Relaxed surfaces of Fe2GeCo2 (R-3m)

Miller indices refer to the conventional cell with roughly a = 4.0 Å, c = 24.8 Å. A slab's termination, or an adsorbate's site, needn't be the most stable one. Unless it was free, the lattice is the bulk crystal's, which may come from another functional.

A (11-20) slab (24 Co, 24 Fe and 12 Ge atoms, net moment 101.3 μB), relaxed in r2SCAN:
60
Lattice="6.9482 0 0 2.3161 8.2489 0 0 0 24.1688" pbc="T T F"
Ge 6.93 2.522 6.925
Ge 2.335 5.727 6.925
Fe 0 0 7.005
Fe 2.362 0.848 7.1
Co 2.308 3.32 7.132
Fe 4.632 4.124 7.092
Co 6.956 4.929 7.132
Fe 6.902 7.401 7.1
Co 4.662 1.603 7.151
Co 4.602 6.646 7.151
Fe 3.474 0 9.066
Fe 5.809 0.828 9.076
Co 1.144 1.647 9.051
Ge 3.469 2.488 9.08
Co 5.797 3.317 9.073
Fe 1.158 4.124 9.075
Co 3.467 4.932 9.073
Ge 5.796 5.761 9.08
Co 8.121 6.602 9.051
Fe 3.455 7.421 9.076
Fe 0 0 11.1
Fe 2.308 0.833 11.078
Co 4.633 1.648 11.078
Ge 6.954 2.471 11.079
Co 2.319 3.322 11.096
Fe 4.632 4.124 11.073
Co 6.945 4.927 11.096
Ge 2.31 5.778 11.079
Co 4.632 6.601 11.078
Fe 6.957 7.416 11.078
Fe 3.474 0 13.068
Fe 5.782 0.833 13.091
Co 1.159 1.648 13.091
Ge 3.48 2.471 13.09
Co 5.793 3.322 13.073
Fe 1.158 4.124 13.096
Co 3.471 4.927 13.073
Ge 5.784 5.778 13.09
Co 8.106 6.601 13.091
Fe 3.483 7.416 13.091
Fe 0 0 15.103
Fe 2.335 0.828 15.093
Co 4.618 1.647 15.117
Ge 6.943 2.488 15.089
Co 2.323 3.317 15.096
Fe 4.632 4.124 15.094
Co 6.941 4.932 15.096
Ge 2.322 5.761 15.089
Co 4.647 6.602 15.117
Fe 6.929 7.421 15.093
Co 1.188 1.603 17.018
Co 5.782 3.32 17.036
Co 3.482 4.929 17.036
Co 8.076 6.646 17.018
Fe 5.836 0.848 17.069
Fe 1.158 4.124 17.076
Fe 3.428 7.401 17.069
Fe 3.474 0 17.164
Ge 3.456 2.522 17.244
Ge 5.809 5.727 17.244

A (1 0 -1 10) slab (24 Co, 24 Fe and 12 Ge atoms, net moment 102.6 μB), relaxed in r2SCAN:
60
Lattice="4.0115 0 0 0 14.2179 0 0 0 24.2564" pbc="T T F"
Ge 0 1.472 6.949
Ge 0 10.042 6.933
Fe 2.006 5.734 6.967
Fe 0 4.256 7.148
Fe 0 7.208 7.084
Co 2.006 11.421 7.119
Fe 0 12.855 7.119
Co 2.006 0.076 7.164
Co 2.006 2.846 7.18
Co 2.006 8.6 7.165
Co 0 0.053 9.082
Fe 2.006 1.435 9.128
Co 0 2.849 9.127
Ge 2.006 4.277 9.108
Co 0 5.723 9.067
Fe 2.006 7.135 9.067
Fe 0 8.581 9.069
Fe 2.006 10.02 9.102
Co 0 11.41 9.096
Ge 2.006 12.835 9.092
Co 2.006 0.012 11.141
Ge 0 1.438 11.127
Co 2.006 2.879 11.125
Fe 0 4.276 11.121
Co 2.006 5.692 11.118
Ge 0 7.115 11.12
Co 2.006 8.535 11.098
Fe 0 9.968 11.111
Fe 2.006 11.399 11.122
Fe 0 12.821 11.108
Fe 2.006 1.42 13.145
Ge 2.006 4.273 13.136
Co 0 5.696 13.138
Fe 2.006 7.112 13.136
Co 0 8.509 13.132
Ge 2.006 9.95 13.13
Co 0 11.377 13.116
Fe 2.006 12.785 13.149
Fe 0 14.207 13.134
Co 0 2.854 13.158
Ge 0 7.111 15.149
Co 2.006 8.539 15.13
Fe 0 9.953 15.128
Fe 0 1.368 15.154
Fe 2.006 2.808 15.188
Fe 0 4.254 15.189
Co 2.006 5.665 15.189
Co 2.006 11.336 15.174
Ge 0 12.771 15.164
Co 2.006 14.196 15.161
Co 0 2.788 17.091
Fe 2.006 7.132 17.108
Co 0 8.542 17.076
Co 0 11.312 17.092
Fe 2.006 12.751 17.138
Co 0 14.185 17.138
Fe 2.006 4.18 17.172
Ge 2.006 1.346 17.323
Fe 0 5.655 17.29
Ge 2.006 9.916 17.307

A (10-17) slab (20 Co, 20 Fe and 10 Ge atoms, net moment 85.4 μB), relaxed in r2SCAN with the first 18 atoms held:
50
Lattice="4.0115 0 0 -2.0058 11.5653 0 0 0 26.2828" pbc="T T F"
Co 2.006 10.818 11.051
Ge 2.006 0.674 11.278
Co 0 2.065 11.535
Fe 2.006 3.469 11.779
Fe 0 4.87 12.026
Fe 2.006 6.271 12.272
Co 0 7.675 12.516
Ge 2.006 9.066 12.773
Co 0 10.487 13
Fe 0 0.305 13.265
Co 2.006 1.688 13.529
Ge 0 3.109 13.756
Co 2.006 4.5 14.013
Fe 0 5.904 14.257
Fe 2.006 7.305 14.504
Fe 0 8.706 14.75
Co 2.006 10.11 14.994
Ge 0 11.501 15.251
Fe 0 0.12 7.184
Fe 2.006 1.608 7.368
Ge 2.006 4.312 7.645
Co 0 2.875 7.676
Co 0 5.584 8.103
Fe 2.006 6.94 8.339
Co 0 8.36 8.594
Ge 2.006 9.72 8.756
Co 0 11.213 8.919
Fe 0 1.048 9.312
Fe 2.006 2.486 9.54
Fe 0 3.877 9.828
Co 2.006 5.232 10.053
Ge 0 6.636 10.291
Co 2.006 8.043 10.526
Fe 0 9.449 10.754
Co 0 1.354 15.491
Fe 2.006 2.744 15.74
Co 0 4.114 16.01
Ge 2.006 5.524 16.251
Co 0 6.93 16.482
Fe 2.006 8.31 16.698
Fe 0 9.719 16.996
Fe 2.006 11.202 17.319
Co 2.006 0.98 17.461
Ge 0 2.324 17.846
Co 2.006 3.745 17.907
Fe 0 5.164 18.181
Co 2.006 6.572 18.428
Ge 0 7.882 18.84
Co 2.006 9.331 18.803
Fe 0 10.715 19.091

A (0001) slab (8 Co, 8 Fe and 4 Ge atoms, net moment 33.3 μB), relaxed in r2SCAN with the first 8 atoms held:
20
Lattice="4.0115 0 0 -2.0058 3.4741 0 0 0 29.8263" pbc="T T F"
Fe 0 0 12.024
Fe 0 2.316 12.85
Fe 2.006 1.158 13.677
Co 0 0 14.507
Ge 0 2.316 15.319
Co 2.006 1.158 16.173
Fe 0 0 16.975
Co 0 2.316 17.776
Ge 0 0 7.184
Co 0 2.316 7.981
Fe 2.006 1.158 8.597
Co 0 0 9.581
Ge 0 2.316 10.354
Co 2.006 1.158 11.186
Ge 2.006 1.158 18.634
Co 0 0 19.456
Fe 0 2.316 20.269
Fe 2.006 1.158 21.216
Fe 0 0 21.916
Co 0 2.316 22.546
